Relaxed structures from a DFT study of N on S's site beside N on S's site in the same plane in free-standing monolayer 2H-MoS2

They can include metastable forms and reference structures, such as a clean host or a free molecule. Learned potentials proposed many of the starting structures, and made any amorphous part.

A slab (Mo36N2S70, charge +2), relaxed in r2SCAN+rVV10:
108
Lattice="19.0338 0 0 -9.5169 16.4837 0 0 0 19" pbc="T T F"
S 0.009 1.818 7.787
S -1.592 4.591 7.787
S 3.201 1.821 8.026
S 15.845 1.821 8.008
S 1.607 4.59 7.997
S 0.006 7.355 8.029
S 6.361 1.83 8.082
S 9.513 1.831 8.09
S 12.671 1.82 8.07
S 4.768 4.582 8.069
S 7.93 4.583 8.093
S 11.09 4.574 8.092
S 14.263 4.572 8.052
S -3.177 7.339 8.054
S 3.18 7.331 8.07
S 6.349 7.328 8.095
S 9.515 7.326 8.099
S 12.684 7.325 8.088
S -4.759 10.084 8.087
S -1.584 10.098 8.068
S 1.594 10.088 8.083
S 4.762 10.07 8.093
S 7.931 10.071 8.099
S 11.1 10.071 8.095
S -6.335 12.814 8.087
S -3.162 12.826 8.08
S 0.006 12.83 8.085
S 3.171 12.817 8.091
S 6.334 12.811 8.092
S 9.514 12.817 8.09
S -7.922 15.556 8.056
S -4.736 15.557 8.068
S -1.575 15.568 8.085
S 1.581 15.564 8.086
S 4.741 15.557 8.07
S 7.92 15.559 8.054
Mo -1.516 2.787 9.444
Mo 1.518 2.711 9.501
Mo -3.09 5.442 9.546
Mo -0.066 5.45 9.504
Mo 3.18 0.002 9.6
Mo 9.519 0 9.647
Mo 12.689 -0.001 9.635
Mo 15.858 0.018 9.595
Mo -0.004 0.099 9.55
Mo 4.752 2.741 9.613
Mo 11.106 2.743 9.642
Mo 14.289 2.735 9.594
Mo 7.93 2.751 9.648
Mo 3.159 5.485 9.602
Mo 6.337 5.492 9.645
Mo 12.696 5.478 9.629
Mo -4.747 8.24 9.626
Mo -1.58 8.247 9.6
Mo 1.578 8.24 9.614
Mo 4.753 8.236 9.646
Mo -6.345 10.988 9.646
Mo -3.167 10.995 9.636
Mo 0.001 10.992 9.636
Mo 3.176 10.986 9.648
Mo -7.923 13.744 9.627
Mo -4.751 13.738 9.636
Mo -1.581 13.739 9.643
Mo 1.589 13.738 9.648
Mo 4.757 13.74 9.643
Mo 7.918 13.747 9.631
Mo -3.168 16.482 9.635
Mo 9.514 5.494 9.653
Mo 7.931 8.241 9.658
Mo 11.107 8.239 9.652
Mo 6.344 10.986 9.654
Mo 9.517 10.994 9.653
N -0.007 1.861 10.405
N -1.563 4.557 10.404
S 3.103 1.845 11.122
S 15.961 1.889 11.095
S 1.507 4.532 11.093
S 14.338 4.564 11.133
S -3.136 7.278 11.131
S -0.023 7.26 11.121
S -7.953 15.621 11.131
S 7.949 15.627 11.133
S 6.329 1.831 11.188
S 9.518 1.831 11.204
S 12.713 1.833 11.182
S 4.727 4.57 11.179
S 7.922 4.578 11.209
S 11.112 4.57 11.197
S 3.149 7.301 11.179
S 6.335 7.32 11.208
S 9.521 7.323 11.213
S 12.709 7.314 11.189
S -4.746 10.071 11.19
S -1.582 10.065 11.182
S 1.579 10.06 11.188
S 4.755 10.065 11.209
S 7.931 10.076 11.213
S 11.107 10.075 11.209
S -6.339 12.83 11.191
S -3.166 12.824 11.199
S 0.002 12.82 11.201
S 3.173 12.821 11.205
S 6.341 12.83 11.198
S 9.517 12.844 11.19
S -4.763 15.576 11.182
S -1.585 15.569 11.201
S 1.592 15.571 11.203
S 4.772 15.588 11.183

A slab (Mo36N2S70, charge +2, net moment 2 μB), relaxed in r2SCAN+rVV10:
108
Lattice="19.0338 0 0 -9.5169 16.4837 0 0 0 19" pbc="T T F"
S 0.009 1.822 7.793
S -1.589 4.59 7.793
S 3.198 1.824 8.015
S 15.851 1.824 8.022
S 1.599 4.586 7.988
S 14.27 4.569 8.042
S -3.176 7.336 8.037
S 0.008 7.351 8.015
S -7.924 15.559 8.038
S 7.921 15.567 8.043
S 6.355 1.833 8.081
S 9.516 1.834 8.093
S 12.675 1.822 8.069
S 4.761 4.581 8.072
S 7.931 4.582 8.1
S 11.1 4.575 8.091
S 3.177 7.325 8.072
S 6.346 7.326 8.102
S 9.516 7.325 8.103
S 12.687 7.321 8.08
S -4.761 10.077 8.078
S -1.584 10.091 8.061
S 1.594 10.081 8.08
S 4.763 10.07 8.1
S 7.93 10.072 8.102
S 11.1 10.071 8.094
S -6.342 12.815 8.079
S -3.168 12.823 8.08
S 0.006 12.826 8.087
S 3.175 12.817 8.093
S 6.341 12.818 8.091
S 9.512 12.82 8.08
S -4.741 15.56 8.061
S -1.578 15.569 8.087
S 1.583 15.566 8.089
S 4.744 15.559 8.069
Mo 0 0.097 9.533
Mo 1.519 2.713 9.491
Mo -1.505 2.794 9.475
Mo -3.089 5.445 9.531
Mo -0.063 5.453 9.491
Mo 3.172 0.006 9.588
Mo 6.343 0.001 9.631
Mo 9.519 0.003 9.645
Mo 12.692 0 9.633
Mo 15.861 0.014 9.596
Mo 4.743 2.744 9.61
Mo 7.928 2.748 9.647
Mo 11.111 2.745 9.642
Mo 14.288 2.739 9.596
Mo 3.144 5.477 9.601
Mo 6.335 5.491 9.647
Mo 12.708 5.483 9.625
Mo -4.747 8.234 9.616
Mo -1.58 8.237 9.588
Mo 1.576 8.23 9.61
Mo 4.75 8.234 9.647
Mo 11.11 8.238 9.648
Mo -6.344 10.988 9.639
Mo -3.169 10.986 9.628
Mo 0 10.986 9.631
Mo 3.174 10.983 9.647
Mo 9.517 10.996 9.648
Mo -7.931 13.749 9.616
Mo -4.76 13.739 9.628
Mo -1.585 13.736 9.638
Mo 1.591 13.736 9.645
Mo 4.761 13.743 9.641
Mo 7.93 13.756 9.625
Mo 9.52 5.494 9.654
Mo 7.931 8.24 9.658
Mo 6.347 10.992 9.653
N -0.02 1.864 10.425
N -1.567 4.545 10.424
S 3.092 1.843 11.118
S 15.948 1.88 11.097
S 1.481 4.518 11.093
S 14.354 4.565 11.137
S -3.131 7.269 11.125
S -0.029 7.251 11.117
S -7.959 15.63 11.125
S 7.959 15.641 11.137
S 6.319 1.831 11.183
S 9.521 1.833 11.199
S 12.715 1.834 11.182
S 4.716 4.564 11.175
S 7.924 4.577 11.203
S 11.126 4.574 11.194
S 3.139 7.295 11.175
S 6.333 7.319 11.204
S 9.526 7.324 11.207
S 12.717 7.313 11.184
S -4.747 10.061 11.182
S -1.585 10.051 11.171
S 1.574 10.051 11.183
S 4.754 10.067 11.203
S 7.934 10.08 11.207
S 11.11 10.076 11.199
S -6.348 12.835 11.182
S -3.175 12.818 11.185
S -0.001 12.814 11.192
S 3.176 12.821 11.199
S 6.352 12.842 11.194
S 9.52 12.85 11.184
S -4.777 15.579 11.171
S -1.592 15.569 11.192
S 1.593 15.571 11.196
S 4.775 15.587 11.182

A slab (Mo36N2S70), relaxed in r2SCAN+rVV10:
108
Lattice="19.0338 0 0 -9.5169 16.4837 0 0 0 19" pbc="T T F"
S 0.011 1.825 7.795
S -1.585 4.59 7.794
S 3.198 1.827 8.006
S 15.857 1.828 8.038
S 1.595 4.583 7.986
S 14.276 4.57 8.043
S -3.174 7.332 8.031
S 0.01 7.35 8.005
S -7.926 15.562 8.032
S 7.925 15.572 8.045
S 6.355 1.832 8.072
S 9.515 1.834 8.089
S 12.675 1.823 8.072
S 4.764 4.582 8.066
S 7.933 4.582 8.093
S 11.104 4.578 8.089
S 3.179 7.328 8.066
S 6.347 7.327 8.093
S 9.516 7.325 8.097
S 12.685 7.322 8.074
S -4.76 10.075 8.071
S -1.583 10.091 8.052
S 1.593 10.081 8.071
S 4.764 10.072 8.093
S 7.93 10.071 8.097
S 11.1 10.071 8.089
S -6.343 12.816 8.072
S -3.168 12.822 8.074
S 0.005 12.825 8.08
S 3.174 12.817 8.089
S 6.346 12.82 8.09
S 9.513 12.818 8.074
S -4.741 15.561 8.053
S -1.579 15.568 8.08
S 1.582 15.564 8.086
S 4.744 15.558 8.073
Mo 0.005 0.112 9.524
Mo 1.516 2.707 9.485
Mo -1.49 2.802 9.494
Mo -3.073 5.441 9.522
Mo -0.069 5.454 9.484
Mo 3.173 0.01 9.58
Mo 6.342 0 9.626
Mo 9.517 0 9.643
Mo 12.69 -0.001 9.635
Mo 15.862 0.011 9.602
Mo 4.744 2.746 9.604
Mo 7.926 2.747 9.643
Mo 11.108 2.746 9.641
Mo 14.287 2.741 9.601
Mo 3.14 5.475 9.593
Mo 6.335 5.491 9.642
Mo 12.716 5.488 9.624
Mo -4.75 8.231 9.611
Mo -1.577 8.236 9.579
Mo 1.578 8.229 9.603
Mo 4.752 8.234 9.642
Mo 11.11 8.238 9.644
Mo -6.341 10.99 9.635
Mo -3.169 10.985 9.623
Mo 0 10.985 9.625
Mo 3.171 10.984 9.643
Mo 9.518 10.996 9.644
Mo -7.935 13.747 9.611
Mo -4.76 13.741 9.623
Mo -1.585 13.736 9.635
Mo 1.587 13.734 9.643
Mo 4.761 13.74 9.641
Mo 7.94 13.761 9.624
Mo 9.522 5.493 9.651
Mo 7.931 8.241 9.654
Mo 6.347 10.993 9.651
N -0.032 1.875 10.462
N -1.565 4.529 10.46
S 3.091 1.847 11.114
S 15.945 1.879 11.099
S 1.469 4.511 11.092
S 14.367 4.567 11.14
S -0.027 7.247 11.114
S -3.127 7.261 11.117
S -7.963 15.638 11.118
S 7.967 15.652 11.141
S 6.317 1.831 11.181
S 9.516 1.833 11.199
S 12.711 1.835 11.182
S 4.715 4.564 11.168
S 7.923 4.576 11.201
S 11.131 4.578 11.194
S 3.138 7.295 11.168
S 6.333 7.318 11.203
S 9.525 7.325 11.206
S 12.718 7.316 11.183
S -1.583 10.047 11.166
S 1.573 10.048 11.181
S -4.745 10.058 11.18
S 4.753 10.067 11.201
S 7.934 10.079 11.206
S 11.111 10.077 11.197
S -6.35 12.837 11.18
S -3.177 12.817 11.182
S -0.003 12.812 11.191
S 3.174 12.818 11.199
S 6.359 12.843 11.194
S 9.524 12.849 11.184
S -4.779 15.582 11.167
S -1.595 15.568 11.191
S 1.588 15.568 11.197
S 4.772 15.583 11.183

A slab (Mo36N2S70, net moment 2 μB), relaxed in r2SCAN+rVV10:
108
Lattice="19.0338 0 0 -9.5169 16.4837 0 0 0 19" pbc="T T F"
S 0.006 1.822 7.795
S -1.59 4.587 7.795
S 3.191 1.826 8.017
S 15.853 1.826 7.991
S 1.597 4.585 7.989
S 14.266 4.578 8.028
S -3.177 7.333 8.03
S 0.005 7.344 8.017
S -7.927 15.56 8.031
S 7.927 15.559 8.03
S 6.352 1.832 8.076
S 9.516 1.833 8.087
S 12.681 1.826 8.06
S 4.761 4.582 8.067
S 7.93 4.581 8.092
S 11.098 4.577 8.082
S 3.177 7.325 8.067
S 6.345 7.326 8.094
S 9.515 7.325 8.096
S 12.684 7.326 8.075
S -4.76 10.076 8.076
S -1.585 10.089 8.059
S 1.591 10.079 8.076
S 4.761 10.071 8.092
S 7.93 10.071 8.096
S 11.101 10.071 8.089
S -6.343 12.817 8.076
S -3.168 12.822 8.077
S 0.004 12.825 8.082
S 3.174 12.818 8.087
S 6.342 12.816 8.083
S 9.515 12.816 8.075
S -4.744 15.56 8.059
S -1.58 15.568 8.082
S 1.585 15.566 8.083
S 4.751 15.562 8.061
Mo -1.518 2.786 9.435
Mo -0.007 0.095 9.523
Mo 1.506 2.71 9.497
Mo -3.094 5.44 9.522
Mo -0.072 5.443 9.498
Mo 3.167 0.005 9.587
Mo 6.341 0 9.629
Mo 9.52 0.001 9.641
Mo 12.698 0.004 9.626
Mo 15.874 0.022 9.581
Mo 4.742 2.745 9.609
Mo 7.928 2.747 9.642
Mo 11.113 2.746 9.634
Mo 14.301 2.747 9.581
Mo 3.149 5.48 9.601
Mo 6.334 5.491 9.642
Mo 9.52 5.492 9.648
Mo 12.705 5.487 9.618
Mo -4.747 8.23 9.614
Mo -1.583 8.234 9.587
Mo 1.577 8.229 9.609
Mo 4.75 8.234 9.643
Mo 11.108 8.239 9.644
Mo -6.343 10.989 9.638
Mo -3.17 10.986 9.628
Mo -0.001 10.985 9.629
Mo 3.172 10.985 9.643
Mo 6.345 10.992 9.648
Mo 9.518 10.994 9.645
Mo -4.759 13.739 9.628
Mo -1.585 13.736 9.637
Mo 1.589 13.737 9.641
Mo 4.764 13.745 9.635
Mo -7.934 13.751 9.615
Mo 7.933 13.753 9.619
Mo 7.929 8.24 9.653
N -0.019 1.868 10.451
N -1.565 4.543 10.45
S 3.089 1.843 11.119
S 15.971 1.895 11.097
S 1.484 4.519 11.095
S 14.357 4.569 11.129
S -0.031 7.248 11.12
S -3.133 7.258 11.128
S -7.969 15.635 11.128
S 7.964 15.642 11.129
S 6.32 1.832 11.183
S 9.524 1.833 11.195
S 12.73 1.842 11.17
S 4.718 4.566 11.175
S 7.924 4.576 11.201
S 11.128 4.575 11.19
S 3.142 7.297 11.175
S 6.333 7.319 11.203
S 9.523 7.323 11.205
S 12.714 7.312 11.182
S -1.585 10.048 11.171
S -4.747 10.059 11.182
S 1.575 10.051 11.183
S 4.753 10.068 11.201
S 7.932 10.079 11.205
S 11.109 10.076 11.199
S -6.351 12.837 11.182
S -3.175 12.819 11.187
S 0 12.815 11.192
S 3.178 12.825 11.195
S 6.354 12.842 11.191
S 9.518 12.848 11.182
S -4.779 15.58 11.171
S -1.591 15.57 11.191
S 1.598 15.574 11.192
S 4.789 15.597 11.171

A slab (Mo36N2S70, charge +1, net moment 1 μB), relaxed in r2SCAN+rVV10:
108
Lattice="19.0338 0 0 -9.5169 16.4837 0 0 0 19" pbc="T T F"
S 0.01 1.82 7.791
S -1.589 4.592 7.79
S 3.2 1.823 8.016
S 15.85 1.824 8.018
S 1.601 4.587 7.992
S 14.267 4.572 8.043
S -3.175 7.337 8.039
S 0.008 7.354 8.016
S -7.923 15.558 8.04
S 7.922 15.563 8.045
S 6.358 1.831 8.077
S 9.514 1.833 8.089
S 12.672 1.821 8.068
S 4.765 4.582 8.069
S 7.931 4.583 8.094
S 11.096 4.577 8.089
S 3.179 7.329 8.069
S 6.347 7.327 8.095
S 9.515 7.326 8.098
S 12.684 7.324 8.079
S -4.76 10.08 8.077
S -1.584 10.095 8.059
S 1.594 10.084 8.076
S 4.763 10.071 8.094
S 7.93 10.07 8.098
S 11.099 10.071 8.091
S -6.34 12.815 8.078
S -3.166 12.824 8.076
S 0.005 12.827 8.082
S 3.173 12.817 8.089
S 6.34 12.815 8.089
S 9.513 12.817 8.08
S -4.738 15.558 8.059
S -1.578 15.568 8.082
S 1.581 15.564 8.084
S 4.743 15.557 8.069
Mo 0 0.1 9.533
Mo 1.519 2.71 9.493
Mo -1.506 2.793 9.464
Mo -3.086 5.444 9.53
Mo -0.066 5.454 9.493
Mo 3.176 0.005 9.588
Mo 6.345 -0.001 9.63
Mo 9.518 0.001 9.644
Mo 12.69 -0.001 9.632
Mo 15.861 0.014 9.594
Mo 4.748 2.743 9.609
Mo 7.928 2.749 9.645
Mo 11.107 2.745 9.64
Mo 14.288 2.739 9.593
Mo 3.147 5.479 9.599
Mo 6.336 5.492 9.645
Mo 12.706 5.484 9.624
Mo -4.748 8.236 9.616
Mo -1.579 8.242 9.588
Mo 1.578 8.234 9.608
Mo 4.752 8.235 9.645
Mo 11.108 8.239 9.647
Mo -6.343 10.989 9.639
Mo -3.169 10.989 9.628
Mo 0 10.989 9.63
Mo 3.173 10.985 9.645
Mo 9.517 10.994 9.647
Mo -7.93 13.747 9.617
Mo -4.756 13.739 9.629
Mo -1.584 13.737 9.638
Mo 1.588 13.736 9.644
Mo 4.76 13.74 9.64
Mo 7.93 13.754 9.625
Mo 9.518 5.494 9.652
Mo 7.93 8.241 9.656
Mo 6.345 10.989 9.652
N -0.018 1.867 10.427
N -1.564 4.546 10.426
S 3.098 1.843 11.117
S 15.952 1.883 11.093
S 1.486 4.521 11.093
S 14.352 4.567 11.134
S -3.132 7.27 11.123
S -0.026 7.256 11.117
S -7.958 15.629 11.123
S 7.959 15.639 11.134
S 6.323 1.831 11.185
S 9.518 1.832 11.2
S 12.713 1.835 11.179
S 4.72 4.566 11.175
S 7.923 4.577 11.205
S 11.122 4.575 11.194
S 3.143 7.299 11.174
S 6.334 7.319 11.207
S 9.523 7.324 11.21
S 12.714 7.315 11.185
S -4.747 10.064 11.184
S -1.584 10.056 11.173
S 1.576 10.055 11.184
S 4.754 10.067 11.205
S 7.933 10.078 11.21
S 11.109 10.076 11.202
S -6.346 12.834 11.184
S -3.172 12.82 11.189
S -0.001 12.816 11.195
S 3.174 12.82 11.2
S 6.351 12.837 11.195
S 9.52 12.847 11.185
S -4.772 15.578 11.174
S -1.59 15.568 11.195
S 1.591 15.57 11.198
S 4.774 15.586 11.179

A slab (Mo36N2S70, charge +1, net moment 1 μB), relaxed in HSE06:
108
Lattice="18.902 0 0 -9.451 16.3696 0 0 0 19" pbc="T T F"
S 0.01 1.809 7.809
S -1.578 4.56 7.808
S 3.18 1.81 8.015
S 15.737 1.81 8.028
S 14.168 4.539 8.045
S 1.591 4.556 7.99
S -3.154 7.288 8.039
S 0.008 7.306 8.015
S -7.867 15.45 8.04
S 7.865 15.456 8.046
S 6.313 1.82 8.074
S 9.448 1.821 8.088
S 12.582 1.809 8.07
S 11.02 4.546 8.088
S 4.732 4.551 8.066
S 7.877 4.552 8.092
S 3.157 7.279 8.066
S 6.304 7.277 8.092
S 9.449 7.276 8.096
S 12.597 7.273 8.078
S -4.729 10.009 8.075
S -1.573 10.026 8.057
S 1.582 10.014 8.074
S 4.73 10.002 8.092
S 7.875 10.002 8.096
S 11.022 10.001 8.089
S -6.297 12.726 8.075
S -3.145 12.735 8.074
S 0.004 12.738 8.08
S 3.15 12.728 8.088
S 6.297 12.727 8.088
S 9.447 12.729 8.078
S 4.707 15.448 8.07
S -4.705 15.451 8.057
S -1.568 15.461 8.08
S 1.569 15.456 8.084
Mo 0.001 0.092 9.529
Mo 1.515 2.695 9.488
Mo -1.496 2.774 9.472
Mo -3.07 5.411 9.528
Mo -0.059 5.421 9.487
Mo 3.155 0.004 9.58
Mo 6.3 0 9.62
Mo 9.45 0.001 9.634
Mo 12.599 -0.001 9.625
Mo 15.747 0.011 9.59
Mo 4.715 2.725 9.599
Mo 7.873 2.73 9.635
Mo 11.028 2.727 9.632
Mo 14.184 2.719 9.59
Mo 3.126 5.443 9.59
Mo 12.618 5.447 9.617
Mo 6.292 5.455 9.634
Mo 9.453 5.457 9.642
Mo -4.716 8.179 9.608
Mo -1.569 8.187 9.58
Mo 1.567 8.177 9.599
Mo 4.72 8.178 9.634
Mo 7.876 8.184 9.646
Mo 11.031 8.182 9.638
Mo -6.3 10.913 9.629
Mo -3.148 10.913 9.618
Mo 0 10.913 9.62
Mo 3.151 10.909 9.635
Mo 6.302 10.914 9.642
Mo 9.451 10.919 9.638
Mo -4.724 13.643 9.618
Mo -1.574 13.642 9.628
Mo 1.576 13.64 9.634
Mo 4.726 13.643 9.632
Mo -7.876 13.652 9.609
Mo 7.876 13.66 9.618
N -0.014 1.85 10.413
N -1.554 4.52 10.413
S 3.082 1.829 11.103
S 15.828 1.862 11.082
S 1.482 4.493 11.079
S 14.248 4.535 11.124
S -3.111 7.227 11.11
S -0.026 7.211 11.102
S -7.898 15.517 11.11
S 7.901 15.527 11.124
S 6.279 1.819 11.167
S 9.45 1.82 11.183
S 12.619 1.821 11.165
S 4.689 4.535 11.157
S 7.868 4.546 11.186
S 11.044 4.545 11.178
S 3.122 7.249 11.157
S 6.29 7.269 11.188
S 9.457 7.275 11.192
S 12.625 7.265 11.17
S -4.715 9.995 11.167
S -1.573 9.988 11.156
S 1.565 9.985 11.167
S 4.721 9.997 11.186
S 7.878 10.009 11.192
S 11.032 10.007 11.184
S -6.303 12.745 11.167
S -3.152 12.731 11.17
S -0.002 12.726 11.177
S 3.151 12.73 11.183
S 6.307 12.748 11.178
S 9.454 12.757 11.17
S -4.738 15.47 11.156
S -1.581 15.461 11.177
S 1.577 15.461 11.181
S 4.736 15.474 11.165

A slab (Mo36N2S70), relaxed in HSE06:
108
Lattice="18.902 0 0 -9.451 16.3696 0 0 0 19" pbc="T T F"
S 0.011 1.814 7.808
S -1.573 4.558 7.807
S 3.177 1.815 8.007
S 15.744 1.814 8.049
S 14.179 4.536 8.047
S 1.585 4.552 7.984
S -3.152 7.281 8.034
S 0.01 7.3 8.006
S -7.872 15.456 8.035
S 7.868 15.468 8.048
S 6.311 1.821 8.073
S 9.448 1.821 8.092
S 12.583 1.809 8.076
S 11.028 4.548 8.093
S 4.732 4.553 8.066
S 7.879 4.552 8.095
S 3.158 7.277 8.066
S 6.305 7.277 8.095
S 9.45 7.275 8.1
S 12.597 7.272 8.076
S -4.728 10.006 8.073
S -1.572 10.022 8.054
S 1.583 10.011 8.073
S 4.731 10.004 8.095
S 7.875 10.003 8.1
S 11.023 10.002 8.092
S -6.3 12.728 8.073
S -3.146 12.734 8.076
S 0.004 12.737 8.082
S 3.152 12.728 8.092
S 6.303 12.733 8.093
S 9.446 12.73 8.076
S 4.708 15.449 8.076
S -4.708 15.454 8.054
S -1.569 15.461 8.082
S 1.569 15.456 8.089
Mo 0.005 0.11 9.522
Mo 1.51 2.691 9.478
Mo -1.477 2.786 9.504
Mo -3.053 5.405 9.52
Mo -0.064 5.419 9.477
Mo 3.151 0.011 9.573
Mo 6.297 0.001 9.619
Mo 9.449 0.001 9.637
Mo 12.599 -0.001 9.63
Mo 15.747 0.007 9.599
Mo 4.711 2.729 9.596
Mo 7.871 2.729 9.637
Mo 11.029 2.728 9.636
Mo 14.182 2.721 9.599
Mo 3.119 5.438 9.585
Mo 6.292 5.455 9.635
Mo 9.457 5.456 9.645
Mo 12.63 5.452 9.619
Mo -4.718 8.175 9.605
Mo -1.565 8.18 9.573
Mo 1.569 8.171 9.596
Mo 4.72 8.177 9.635
Mo 7.876 8.185 9.649
Mo 11.033 8.182 9.638
Mo -6.297 10.915 9.628
Mo -3.147 10.909 9.617
Mo 0 10.909 9.619
Mo 3.149 10.908 9.637
Mo 6.303 10.918 9.646
Mo 9.452 10.92 9.639
Mo -4.727 13.646 9.617
Mo -1.575 13.641 9.629
Mo 1.575 13.639 9.637
Mo 4.727 13.644 9.636
Mo -7.881 13.652 9.605
Mo 7.887 13.668 9.62
N -0.033 1.861 10.452
N -1.554 4.497 10.451
S 3.071 1.835 11.1
S 15.821 1.858 11.086
S 1.462 4.482 11.079
S 14.267 4.535 11.131
S -3.106 7.214 11.104
S -0.025 7.198 11.099
S -7.906 15.528 11.105
S 7.91 15.544 11.131
S 6.272 1.821 11.166
S 9.448 1.821 11.185
S 12.617 1.821 11.171
S 4.682 4.534 11.153
S 7.868 4.546 11.187
S 11.054 4.548 11.18
S 3.117 7.244 11.153
S 6.289 7.269 11.189
S 9.459 7.275 11.193
S 12.63 7.267 11.17
S -4.713 9.989 11.165
S -1.573 9.977 11.152
S 1.563 9.977 11.166
S 4.721 9.997 11.187
S 7.88 10.01 11.193
S 11.035 10.008 11.182
S -6.307 12.749 11.165
S -3.156 12.728 11.168
S -0.004 12.722 11.176
S 3.151 12.728 11.185
S 6.316 12.755 11.181
S 9.458 12.761 11.171
S -4.747 15.475 11.152
S -1.585 15.461 11.177
S 1.575 15.46 11.184
S 4.735 15.472 11.171

A slab (Mo36N2S70, net moment 2 μB), relaxed in HSE06:
108
Lattice="18.902 0 0 -9.451 16.3696 0 0 0 19" pbc="T T F"
S 0.006 1.809 7.811
S -1.581 4.557 7.81
S 3.17 1.812 8.017
S 15.741 1.812 7.991
S 14.164 4.547 8.027
S 1.586 4.553 7.99
S -3.156 7.285 8.03
S 0.004 7.296 8.017
S -7.87 15.45 8.03
S 7.87 15.449 8.027
S 6.308 1.82 8.076
S 9.45 1.82 8.087
S 12.592 1.814 8.06
S 7.875 4.55 8.093
S 11.02 4.547 8.082
S 4.728 4.55 8.068
S 3.154 7.275 8.068
S 6.301 7.275 8.094
S 9.448 7.275 8.096
S 12.595 7.276 8.074
S -4.729 10.006 8.076
S -1.574 10.02 8.059
S 1.58 10.009 8.076
S 4.728 10.001 8.093
S 7.874 10.001 8.096
S 11.023 10.001 8.089
S -6.3 12.728 8.076
S -3.147 12.734 8.077
S 0.004 12.736 8.082
S 3.151 12.73 8.087
S 6.298 12.726 8.082
S 9.449 12.726 8.074
S -4.711 15.452 8.059
S -1.569 15.461 8.082
S 1.573 15.459 8.083
S 4.717 15.454 8.06
Mo -1.513 2.764 9.431
Mo -0.007 0.084 9.514
Mo 1.502 2.694 9.493
Mo -3.08 5.408 9.514
Mo -0.066 5.41 9.492
Mo 3.146 0.004 9.58
Mo 6.298 0.001 9.621
Mo 9.453 0.001 9.633
Mo 12.61 0.004 9.617
Mo 15.764 0.021 9.572
Mo 4.709 2.726 9.602
Mo 7.873 2.729 9.635
Mo 11.036 2.728 9.626
Mo 14.201 2.728 9.572
Mo 3.126 5.442 9.594
Mo 6.29 5.453 9.635
Mo 9.454 5.455 9.64
Mo 12.617 5.451 9.61
Mo -4.715 8.173 9.607
Mo -1.574 8.178 9.58
Mo 1.566 8.171 9.602
Mo 4.717 8.177 9.635
Mo 7.874 8.184 9.646
Mo 11.031 8.182 9.636
Mo -6.3 10.913 9.629
Mo -3.149 10.91 9.62
Mo -0.001 10.91 9.621
Mo 3.149 10.91 9.635
Mo 6.301 10.916 9.64
Mo 9.451 10.918 9.636
Mo -4.727 13.644 9.62
Mo -1.574 13.641 9.629
Mo 1.578 13.642 9.633
Mo 4.731 13.649 9.626
Mo -7.881 13.656 9.607
Mo 7.879 13.657 9.61
N -0.018 1.853 10.437
N -1.554 4.514 10.437
S 3.071 1.828 11.105
S 15.855 1.878 11.083
S 1.476 4.49 11.081
S 14.254 4.538 11.114
S -3.113 7.211 11.113
S -0.031 7.202 11.105
S -7.912 15.524 11.113
S 7.907 15.532 11.114
S 6.276 1.82 11.167
S 9.458 1.821 11.179
S 12.641 1.83 11.153
S 4.686 4.535 11.16
S 7.869 4.544 11.185
S 11.05 4.544 11.174
S 3.12 7.247 11.16
S 6.289 7.268 11.188
S 9.457 7.273 11.19
S 12.625 7.262 11.167
S -4.716 9.989 11.166
S -1.575 9.979 11.155
S 1.564 9.982 11.167
S 4.72 9.999 11.185
S 7.877 10.01 11.19
S 11.031 10.006 11.183
S -6.309 12.747 11.166
S -3.154 12.729 11.17
S -0.001 12.726 11.175
S 3.156 12.736 11.179
S 6.31 12.754 11.174
S 9.452 12.759 11.167
S -4.746 15.472 11.155
S -1.58 15.462 11.175
S 1.587 15.467 11.175
S 4.755 15.489 11.153
